Relaxed structures: Fm-3m Al(111) on P-3m1 TiS2(0001)

13 cells of Al(111) on 9 of TiS2(0001), with [4-1-3] along [11-20]; the film is strained by +0.9% and +0.9% in the plane and −0.5% along its normal. The learned potential PET-MAD placed the film on the substrate, for up to three pairs of terminations. DFT then relaxed up to 6 Å on each side of the interface, with the rest of the substrate held and the rest of the film rigid, and the same atoms of each slab alone.

The interface (Al78S72Ti36), relaxed in r2SCAN+rVV10:
186
Lattice="10.2365 0 0 -5.1183 8.8651 0 0 0 48" pbc="T T F"
S 1.704 0.979 7.111
S 5.116 0.979 7.111
S 8.529 0.979 7.111
S -0.002 3.934 7.111
S 3.41 3.934 7.111
S 6.822 3.934 7.111
S -1.708 6.889 7.111
S 1.704 6.889 7.111
S 5.116 6.889 7.111
Ti 1.701 2.942 8.523
Ti 5.113 2.942 8.523
Ti 8.525 2.942 8.523
Ti -0.005 5.897 8.523
Ti 3.407 5.897 8.523
Ti 6.819 5.897 8.523
Ti -1.711 8.852 8.523
Ti 1.701 8.852 8.523
Ti 5.113 8.852 8.523
S -0.002 1.965 9.927
S 3.41 1.965 9.927
S 6.823 1.965 9.927
S -1.708 4.92 9.927
S 1.704 4.92 9.927
S 5.117 4.92 9.927
S -3.414 7.875 9.927
S -0.002 7.875 9.927
S 3.41 7.875 9.927
S 1.706 0.985 12.837
S 5.118 0.985 12.837
S 8.53 0.985 12.837
S 0 3.94 12.837
S 3.412 3.94 12.837
S 6.824 3.94 12.837
S -1.706 6.895 12.837
S 1.706 6.895 12.837
S 5.118 6.895 12.837
Ti 0 0 14.244
Ti 3.412 0 14.244
Ti 6.824 0 14.244
Ti -1.706 2.955 14.244
Ti 1.706 2.955 14.244
Ti 5.118 2.955 14.244
Ti -3.412 5.91 14.244
Ti 0 5.91 14.244
Ti 3.412 5.91 14.244
S 0 1.97 15.65
S 3.412 1.97 15.65
S 6.824 1.97 15.65
S -1.706 4.925 15.65
S 1.706 4.925 15.65
S 5.118 4.925 15.65
S -3.412 7.88 15.65
S 0 7.88 15.65
S 3.412 7.88 15.65
S 1.706 0.985 18.561
S 5.118 0.985 18.561
S 8.53 0.985 18.561
S 0 3.94 18.561
S 3.412 3.94 18.561
S 6.824 3.94 18.561
S -1.706 6.895 18.561
S 1.706 6.895 18.561
S 5.118 6.895 18.561
Ti 0 0 19.968
Ti 3.412 0 19.968
Ti 6.824 0 19.968
Ti -1.706 2.955 19.968
Ti 1.706 2.955 19.968
Ti 5.118 2.955 19.968
Ti -3.412 5.91 19.968
Ti 0 5.91 19.968
Ti 3.412 5.91 19.968
S 0 1.97 21.374
S 3.412 1.97 21.374
S 6.824 1.97 21.374
S -1.706 4.925 21.374
S 1.706 4.925 21.374
S 5.118 4.925 21.374
S -3.412 7.88 21.374
S 0 7.88 21.374
S 3.412 7.88 21.374
S 1.7 1.003 24.227
S 5.127 0.997 24.178
S 8.563 1.021 24.239
S 3.384 3.975 24.226
S 6.849 3.951 24.239
S -1.701 6.869 24.23
S 1.701 6.898 24.235
S -0.003 3.954 24.251
S 5.123 6.902 24.274
Ti 5.102 2.974 25.539
Ti -1.699 8.861 25.537
Ti 0 0.02 25.621
Ti 6.843 0.021 25.554
Ti -1.688 2.988 25.649
Ti 1.683 2.963 25.62
Ti -3.396 5.912 25.626
Ti 0.011 5.904 25.638
Ti 3.392 5.92 25.626
S 3.425 1.942 27.031
S 6.776 2.001 27.049
S 0.027 7.935 27.045
S 0.026 1.961 27.134
S -1.713 4.944 27.143
S 1.705 4.932 27.131
S 5.064 4.894 27.087
S -3.347 7.874 27.088
S 3.396 7.956 27.096
Al 3.518 1.616 29.42
Al 6.356 2.195 29.429
Al 4.395 4.337 29.441
Al -2.482 7.705 29.443
Al 0.317 8.309 29.421
Al 8.273 0.1 29.474
Al 0.756 0.923 29.551
Al -1.159 2.896 29.644
Al 1.584 3.678 29.56
Al 7.097 4.94 29.598
Al -0.47 5.624 29.605
Al 2.336 6.317 29.602
Al 5.1 7.005 29.69
Al 6.689 0.679 31.843
Al 4.727 2.697 31.837
Al -1.183 8.85 31.836
Al -0.758 1.35 31.893
Al 1.997 2.041 31.87
Al 7.481 3.369 31.911
Al 0.006 4.085 31.924
Al 2.753 4.757 31.88
Al 5.502 5.394 31.899
Al -1.985 6.11 31.897
Al 0.754 6.828 31.889
Al 3.526 7.508 31.895
Al -3.901 8.172 31.881
Al 2.365 0.44 34.166
Al 5.121 1.121 34.166
Al 7.877 1.803 34.166
Al 0.396 2.485 34.166
Al 3.152 3.167 34.166
Al 5.908 3.849 34.166
Al -1.572 4.531 34.166
Al 1.184 5.213 34.166
Al 3.94 5.895 34.166
Al -3.541 6.577 34.166
Al -0.785 7.259 34.166
Al 1.971 7.941 34.166
Al 4.727 8.623 34.166
Al 8.271 0.212 36.45
Al 0.79 0.894 36.45
Al 3.546 1.576 36.45
Al 6.302 2.258 36.45
Al -1.179 2.94 36.45
Al 1.577 3.622 36.45
Al 4.333 4.304 36.45
Al 7.089 4.986 36.45
Al -0.391 5.668 36.45
Al 2.365 6.35 36.45
Al 5.121 7.032 36.45
Al -2.36 7.713 36.45
Al 0.396 8.395 36.45
Al 6.701 0.667 38.731
Al -0.779 1.349 38.731
Al 1.977 2.031 38.731
Al 4.733 2.713 38.731
Al 7.489 3.395 38.731
Al 0.008 4.077 38.731
Al 2.764 4.759 38.731
Al 5.52 5.441 38.731
Al -1.961 6.123 38.731
Al 0.795 6.805 38.731
Al 3.551 7.487 38.731
Al -3.929 8.169 38.731
Al -1.173 8.851 38.731
Al 2.374 0.435 41.037
Al 5.13 1.117 41.037
Al 7.886 1.799 41.037
Al 0.406 2.481 41.037
Al 3.162 3.163 41.037
Al 5.918 3.845 41.037
Al -1.563 4.527 41.037
Al 1.193 5.209 41.037
Al 3.949 5.891 41.037
Al -3.531 6.572 41.037
Al -0.775 7.254 41.037
Al 1.981 7.936 41.037
Al 4.737 8.618 41.037

The strained slab of Fm-3m Al(111) alone (Al78), relaxed in r2SCAN+rVV10:
78
Lattice="10.2365 0 0 -5.1183 8.8651 0 0 0 25.6" pbc="T T F"
Al 8.267 0.193 7.064
Al 0.787 0.875 7.064
Al 3.543 1.557 7.064
Al 6.299 2.239 7.064
Al -1.182 2.921 7.064
Al 1.574 3.603 7.064
Al 4.33 4.285 7.064
Al 7.086 4.967 7.064
Al -0.394 5.649 7.064
Al 2.362 6.33 7.064
Al 5.118 7.012 7.064
Al -2.363 7.694 7.064
Al 0.393 8.376 7.064
Al 6.699 0.659 9.388
Al 9.455 1.341 9.388
Al 1.974 2.023 9.388
Al 4.73 2.705 9.388
Al 7.486 3.387 9.388
Al 0.006 4.069 9.388
Al 2.761 4.751 9.388
Al 5.518 5.433 9.388
Al -1.963 6.115 9.388
Al 0.793 6.797 9.388
Al 3.549 7.479 9.388
Al -3.932 8.161 9.388
Al -1.176 8.842 9.388
Al 2.361 0.43 11.658
Al 5.117 1.112 11.658
Al 7.873 1.794 11.658
Al 0.392 2.476 11.658
Al 3.148 3.158 11.658
Al 5.904 3.84 11.658
Al -1.576 4.522 11.658
Al 1.18 5.204 11.658
Al 3.936 5.885 11.658
Al -3.545 6.567 11.658
Al -0.789 7.249 11.658
Al 1.967 7.931 11.658
Al 4.723 8.613 11.658
Al 8.267 0.203 13.942
Al 0.786 0.885 13.942
Al 3.542 1.567 13.942
Al 6.298 2.248 13.942
Al -1.182 2.93 13.942
Al 1.574 3.612 13.942
Al 4.33 4.294 13.942
Al 7.086 4.976 13.942
Al -0.395 5.658 13.942
Al 2.361 6.34 13.942
Al 5.117 7.022 13.942
Al -2.364 7.704 13.942
Al 0.392 8.386 13.942
Al 6.697 0.658 16.222
Al 9.453 1.34 16.222
Al 1.973 2.022 16.222
Al 4.729 2.704 16.222
Al 7.485 3.386 16.222
Al 0.004 4.067 16.222
Al 2.76 4.75 16.222
Al 5.516 5.431 16.222
Al -1.964 6.113 16.222
Al 0.792 6.795 16.222
Al 3.548 7.477 16.222
Al -3.933 8.159 16.222
Al -1.177 8.841 16.222
Al 2.371 0.426 18.528
Al 5.127 1.108 18.528
Al 7.883 1.79 18.528
Al 0.402 2.471 18.528
Al 3.158 3.153 18.528
Al 5.914 3.835 18.528
Al -1.567 4.517 18.528
Al 1.189 5.199 18.528
Al 3.945 5.881 18.528
Al -3.535 6.563 18.528
Al -0.779 7.245 18.528
Al 1.977 7.927 18.528
Al 4.733 8.609 18.528
